Relaxed surfaces of Na7Ti16O32 (Pm)

Miller indices refer to the conventional cell with roughly a = 9.2 Å, b = 5.9 Å, c = 10.7 Å, beta = 90.1°. A slab's termination, or an adsorbate's site, needn't be the most stable one. Unless it was free, the lattice is the bulk crystal's, which may come from another functional.

A (001) slab (7 Na, 32 O and 16 Ti atoms, net moment 7 μB), relaxed in r2SCAN with the first 24 atoms held:
55
Lattice="5.8908 0 0 0 9.2288 0 0 0 24.86" pbc="T T F"
O 0 5.312 10.516
O 2.945 5.373 10.514
Ti 0 0.813 10.802
Ti 2.945 0.706 10.92
Ti 1.513 4.003 10.935
Ti 4.378 4.003 10.935
O 0 2.701 11.381
O 2.945 2.655 11.404
Na 1.456 6.975 11.397
Na 4.435 6.975 11.397
O 1.436 0.213 12.107
O 4.454 0.213 12.107
O 1.484 4.823 12.767
O 4.407 4.823 12.767
Na 1.476 2.365 13.482
Na 4.415 2.365 13.482
O 0 7.278 13.458
O 2.945 7.313 13.521
Ti 1.421 8.629 13.934
Ti 4.47 8.629 13.934
Ti 0 5.356 13.99
Ti 2.945 5.378 14.01
O 2.945 0.703 14.342
O 0 0.756 14.4
O 0 8.944 7.525
O 2.945 9.044 7.571
Na 2.945 2.195 8.098
O 1.451 6.567 8.235
O 4.439 6.567 8.235
Ti 1.455 8.551 8.563
Ti 4.436 8.551 8.563
O 1.524 4.056 8.723
O 4.367 4.056 8.723
Ti 0 5.244 8.69
Ti 2.945 5.432 8.701
O 1.495 1.073 9.58
O 4.396 1.073 9.58
O 0 8.232 9.995
O 2.945 8.198 10.032
O 0 3.612 14.898
O 2.945 3.61 14.904
O 1.468 5.723 15.329
O 4.423 5.723 15.329
Ti 0 0.775 16.231
Ti 2.945 0.768 16.177
Ti 1.474 3.94 16.335
Ti 4.417 3.94 16.335
O 1.473 8.64 16.261
O 4.418 8.64 16.261
O 1.476 2.006 16.7
O 4.414 2.006 16.7
Na 0 6.838 16.709
Na 2.945 6.853 16.688
O 0 4.485 17.34
O 2.945 4.496 17.336

A (100) slab (14 Na, 64 O and 32 Ti atoms, net moment 14 μB), relaxed in r2SCAN with the first 61 atoms held:
110
Lattice="5.8908 0 0 0 10.7038 0 0 0 33.2777" pbc="T T F"
Na 0 9.039 11.911
Na 2.945 9.084 11.9
Na 1.456 3.715 12.02
Na 4.435 3.715 12.02
O 0 1.654 12.323
O 2.945 1.591 12.359
O 0 5.134 13.248
O 2.945 5.087 13.219
Ti 1.487 6.459 13.528
Ti 4.404 6.459 13.528
O 1.466 9.95 13.548
O 4.425 9.95 13.548
Ti 1.421 1.179 13.674
Ti 4.47 1.179 13.674
O 0 7.703 13.998
O 2.945 7.703 14.097
O 1.436 3.006 14.486
O 4.454 3.006 14.486
Ti 0 9.435 14.913
Ti 2.945 9.551 14.862
O 0 0.713 15.031
O 2.945 0.771 14.977
Ti 2.945 4.193 14.979
Ti 0 4.312 15.086
O 1.505 5.551 15.295
O 4.385 5.551 15.295
O 1.514 9.161 16.205
O 4.377 9.161 16.205
Na 2.945 6.994 16.514
Na 1.476 1.632 16.639
Na 4.415 1.632 16.639
O 2.945 3.71 16.928
O 0 3.734 16.974
O 2.945 0.221 17.88
O 0 0.26 17.858
Ti 1.436 9.578 18.124
Ti 4.455 9.578 18.124
O 1.503 6.099 18.174
O 4.388 6.099 18.174
Ti 1.513 4.179 18.276
Ti 4.378 4.179 18.276
O 2.945 8.369 18.693
O 0 8.397 18.791
O 1.484 2.348 19.097
O 4.407 2.348 19.097
Ti 0 6.533 19.402
Ti 2.945 6.553 19.516
Ti 0 1.125 19.631
O 0 4.599 19.585
O 2.945 4.601 19.646
Ti 2.945 1.105 19.652
O 1.462 10.492 19.942
O 4.429 10.492 19.942
O 1.476 6.94 20.809
O 4.415 6.94 20.809
Na 0 9.042 21.14
Na 2.945 9.087 21.128
Na 1.456 3.718 21.249
Na 4.435 3.718 21.249
O 2.945 1.594 21.588
O 0 1.657 21.552
Na 1.494 1.751 7.489
O 0.031 3.717 7.923
O 2.914 3.728 7.915
O 0.043 0.1 8.529
O 2.904 0.092 8.53
Ti 4.416 4.12 8.915
O 1.47 6.115 8.932
O 4.419 6.055 8.92
Ti 1.473 4.236 8.996
Ti 4.415 9.704 9.047
Ti 1.474 9.598 9.145
O 2.962 8.394 9.455
O 5.871 8.397 9.461
O 1.482 2.326 9.853
O 4.407 2.36 9.908
Ti 2.967 6.496 10.204
Ti 5.867 6.495 10.204
Ti 5.883 1.186 10.414
O 0.01 4.605 10.397
O 2.935 4.605 10.394
Ti 2.949 1.198 10.467
O 4.415 10.498 10.731
O 1.47 10.481 10.768
O 1.482 6.945 11.556
O 4.408 6.952 11.557
O 2.953 5.095 22.405
O 5.883 5.1 22.401
Ti 1.449 6.503 22.743
Ti 4.438 6.511 22.732
O 1.448 9.965 22.773
O 4.427 9.961 22.752
Ti 4.465 1.157 22.902
Ti 1.403 1.19 22.987
O 2.956 7.702 23.298
O 5.879 7.704 23.297
O 1.444 3.025 23.758
O 4.44 2.992 23.839
Ti 2.949 4.262 24.027
Ti 5.882 4.365 24.099
Ti 2.923 9.539 24.061
O 2.943 0.76 24.224
Ti 0.015 9.428 24.223
O 5.88 0.7 24.316
O 1.517 5.457 24.675
O 4.369 5.457 24.69
O 1.514 9.091 25.252
O 4.374 9.236 25.299
Na 2.938 7.107 25.604
Na 4.365 0.813 25.927

A (110) slab (21 Na, 96 O and 48 Ti atoms, net moment 21 μB), relaxed in r2SCAN with the first 71 atoms held:
165
Lattice="10.7038 0 0 0.0035 10.9487 0 0 0 29.5853" pbc="T T F"
Na 1.665 5.162 11.656
Na 3.713 10.646 11.65
O 7.698 2.218 11.831
O 8.359 7.682 11.808
O 9.05 4.814 11.878
O 6.998 10.297 11.873
O 5.153 1.5 12.208
O 0.215 6.958 12.244
O 5.57 4.035 12.375
O 10.486 9.494 12.385
O 1.542 0.728 12.691
O 3.768 6.235 12.722
O 3.001 3.403 12.779
O 2.339 8.809 12.822
Na 6.989 5.853 12.942
Na 9.072 0.383 12.956
O 9.991 2.532 13.335
Ti 1.268 2.632 13.271
O 6.107 8.006 13.335
Ti 9.602 8 13.339
Ti 4.155 8.116 13.265
Ti 6.392 2.485 13.365
Ti 9.525 4.44 13.803
O 0.754 4.57 13.773
Ti 4.245 4.598 13.78
Ti 6.528 9.931 13.806
O 4.609 10.023 13.759
Ti 1.129 10.101 13.788
Na 1.62 6.756 14.133
O 7.698 3.764 14.253
O 8.359 9.255 14.272
O 6.97 0.894 14.38
O 9.113 6.369 14.38
O 5.153 3.12 14.746
O 0.215 8.554 14.745
O 5.617 5.644 14.843
O 10.444 0.149 14.856
O 1.542 2.357 15.243
O 3.768 7.816 15.2
O 3.001 4.904 15.315
Na 9.072 1.971 15.444
O 2.311 10.311 15.358
Na 6.989 7.456 15.453
Ti 1.153 4.259 15.727
Ti 4.175 9.797 15.686
Ti 6.511 4.161 15.79
O 9.932 4.162 15.789
O 6.108 9.642 15.785
Ti 9.582 9.603 15.81
Ti 1.125 0.698 16.21
Ti 4.245 6.168 16.239
O 4.605 0.692 16.293
O 0.754 6.162 16.267
Ti 6.524 0.611 16.356
Ti 9.525 6.081 16.373
Na 3.709 2.867 16.616
Na 1.665 8.332 16.622
O 6.994 2.517 16.839
O 7.698 5.388 16.797
O 9.05 7.984 16.844
O 8.359 10.852 16.773
O 5.153 4.669 17.173
O 0.215 10.127 17.21
O 5.57 7.205 17.341
O 10.482 1.715 17.351
O 1.542 3.897 17.656
O 3.001 6.572 17.744
O 3.768 9.404 17.688
O 2.335 1.03 17.788
Na 9.072 3.552 17.921
Na 6.989 9.023 17.907
O 10.43 6.188 7.436
O 5.602 0.713 7.476
Na 9.577 8.336 7.684
Na 6.676 2.803 7.802
O 2.869 0.195 7.862
O 3.867 3.08 7.934
O 2.46 5.587 7.921
O 1.406 8.529 7.879
O 6.029 5.026 8.121
O 10.092 10.509 8.089
Ti 4.139 4.881 8.416
Ti 1.311 10.322 8.406
Ti 9.624 4.979 8.544
Ti 4.143 1.307 8.552
Ti 1.227 6.796 8.557
Ti 6.357 10.415 8.632
O 9.18 3.096 8.729
O 4.552 6.895 8.849
Ti 9.662 1.204 8.934
O 0.816 1.436 8.856
Na 1.697 3.498 8.931
Ti 6.382 6.697 9.016
O 6.9 8.589 9.08
O 7.766 0.549 9.238
O 8.27 6.012 9.288
O 0.277 5.293 9.754
O 5.044 10.883 9.816
O 5.628 2.474 9.881
O 10.434 7.886 9.864
O 3.81 4.667 10.248
O 3.066 1.738 10.319
O 2.225 7.135 10.311
O 1.518 10.146 10.257
Na 6.965 4.245 10.516
Na 9.091 9.7 10.46
Ti 6.484 1.018 10.813
O 9.923 0.999 10.774
Ti 1.288 1.205 10.777
O 6.091 6.43 10.818
Ti 9.593 6.464 10.817
Ti 4.021 6.733 10.752
O 0.756 3.008 11.272
Ti 4.284 2.984 11.305
Ti 1.082 8.464 11.289
O 4.61 8.491 11.3
Ti 6.536 8.385 11.407
Ti 9.526 2.9 11.5
Ti 4.173 0.355 18.234
Ti 1.249 5.799 18.231
O 6.123 0.232 18.322
Ti 9.626 0.25 18.275
Ti 6.326 5.7 18.338
O 9.983 5.711 18.325
Ti 1.113 2.26 18.727
O 4.626 2.308 18.716
Ti 4.238 7.758 18.693
Ti 6.646 2.086 18.768
Ti 9.38 7.534 18.775
O 0.734 7.778 18.768
Na 1.607 9.976 19.075
O 7.637 6.972 19.249
O 8.418 1.522 19.269
O 6.922 4.056 19.347
O 9.133 9.536 19.339
O 0.232 0.82 19.707
O 5.146 6.324 19.71
O 10.387 3.384 19.801
O 5.675 8.865 19.79
O 2.376 2.575 20.331
O 2.924 8.119 20.266
O 3.853 0.135 20.494
Ti 4.282 2.118 20.516
Na 8.989 5.219 20.587
O 1.48 5.601 20.624
Ti 1.028 7.523 20.574
Na 7.043 10.71 20.588
O 6.14 1.825 20.711
O 9.883 7.297 20.742
Ti 4.274 9.221 20.939
Ti 9.49 1.918 21.012
Ti 1.071 3.73 20.972
Ti 6.526 7.38 21.024
Ti 6.564 3.819 21.189
Ti 9.455 9.3 21.179
O 4.687 3.674 21.528
Na 3.877 5.826 21.48
O 0.669 9.184 21.452
O 6.862 5.638 21.643
O 9.2 0.167 21.654
O 8.236 3.104 21.66
O 7.792 8.605 21.652
Na 1.275 0.454 21.767
O 0.249 2.533 22.116
O 5.057 7.971 22.076

A (011) slab (14 Na, 64 O and 32 Ti atoms, net moment 14 μB), relaxed in r2SCAN with the first 49 atoms held:
110
Lattice="9.2288 0 0 -0.004 12.2177 0 0 0 25.885" pbc="T T F"
Na 2.238 4.671 10.875
O 7.274 10.768 10.869
Ti 3.848 1.68 10.952
Ti 3.999 7.828 10.978
O 1.93 2.082 11.084
Ti 5.239 5.059 11.089
Ti 5.352 11.234 11.125
Na 6.971 8.26 11.151
O 0.752 11.593 11.323
O 0.209 8.892 11.476
O 3.579 11.991 11.542
O 8.171 6.341 11.794
O 4.819 9.447 11.835
O 5.369 6.769 12.03
O 6.533 4.011 12.19
Ti 0.702 7.124 12.226
Na 2.361 10.077 12.173
Ti 0.637 1.111 12.278
Ti 8.625 10.5 12.343
Ti 8.481 4.435 12.411
Na 6.864 1.458 12.469
O 2.651 7.548 12.459
O 3.897 4.761 12.571
O 4.515 2.023 12.78
O 1.018 5.241 12.832
O 8.951 2.629 13.114
O 5.663 11.7 13.051
O 8.498 12.171 13.314
Ti 3.848 0.295 13.468
Ti 3.999 6.447 13.488
O 7.309 9.403 13.48
O 1.93 0.622 13.737
Ti 5.125 3.656 13.679
Ti 5.374 9.831 13.715
Na 6.971 6.824 13.761
O 0.699 10.122 13.875
O 0.209 7.437 14.12
O 3.602 10.605 14.141
O 8.2 4.879 14.352
O 4.819 8.037 14.396
O 5.308 5.35 14.611
Ti 0.809 5.6 14.749
Na 2.361 8.66 14.748
O 6.533 2.588 14.776
Ti 0.583 11.808 14.803
Ti 8.481 3.002 15.015
O 2.697 6.107 15.028
Ti 8.625 9.03 15.014
Na 6.849 12.216 15.028
O 4.338 7.734 7.368
O 4.463 4.758 7.678
O 5.509 2.166 7.803
Ti 3.918 3.113 8.423
Na 7.234 9.691 8.443
Ti 4.974 6.28 8.471
O 7.223 12.111 8.471
Ti 4.189 9.082 8.584
Ti 5.453 0.555 8.65
O 0.667 0.856 8.689
O 2.062 3.374 8.666
O 4.754 10.875 8.804
O 3.603 1.19 9.045
O 8.372 7.693 9.03
O 0.217 10.275 9.041
Na 2.323 11.558 9.379
O 6.526 5.552 9.52
Ti 0.786 2.44 9.632
O 5.438 8.193 9.551
Ti 8.658 12.026 9.615
Na 6.913 2.98 9.687
Ti 0.644 8.595 9.665
O 2.66 8.882 9.672
Ti 8.449 5.955 9.948
O 3.859 6.144 9.973
O 4.485 3.449 10.184
O 8.98 4.087 10.267
O 1.015 6.668 10.314
O 5.702 0.945 10.46
O 8.53 1.408 10.705
O 3.939 3.273 15.207
O 1.041 3.781 15.539
O 4.35 0.619 15.629
O 9.153 1.244 15.724
O 5.673 10.257 15.701
Na 2.277 1.853 15.84
O 8.445 10.759 15.975
Ti 3.808 10.967 15.99
O 7.23 7.955 16.212
Ti 5.248 8.29 16.21
Ti 5.414 2.251 16.259
Ti 4.026 4.917 16.301
O 1.898 11.36 16.368
Na 6.928 5.359 16.539
O 0.845 8.713 16.458
O 8.168 3.505 16.915
O 4.791 6.617 16.902
O 3.768 9.235 16.906
O 6.646 1.188 17.223
O 5.272 3.811 17.211
O 0.089 6.029 17.327
Ti 0.795 4.162 17.363
O 2.585 4.802 17.447
Na 2.575 7.227 17.45
Ti 8.737 7.828 17.377
Ti 0.401 10.63 17.435
Ti 8.535 1.612 17.474
Na 6.81 11.096 17.775
O 0.833 2.553 18.203
O 8.964 12.102 18.243
O 8.671 9.273 18.499
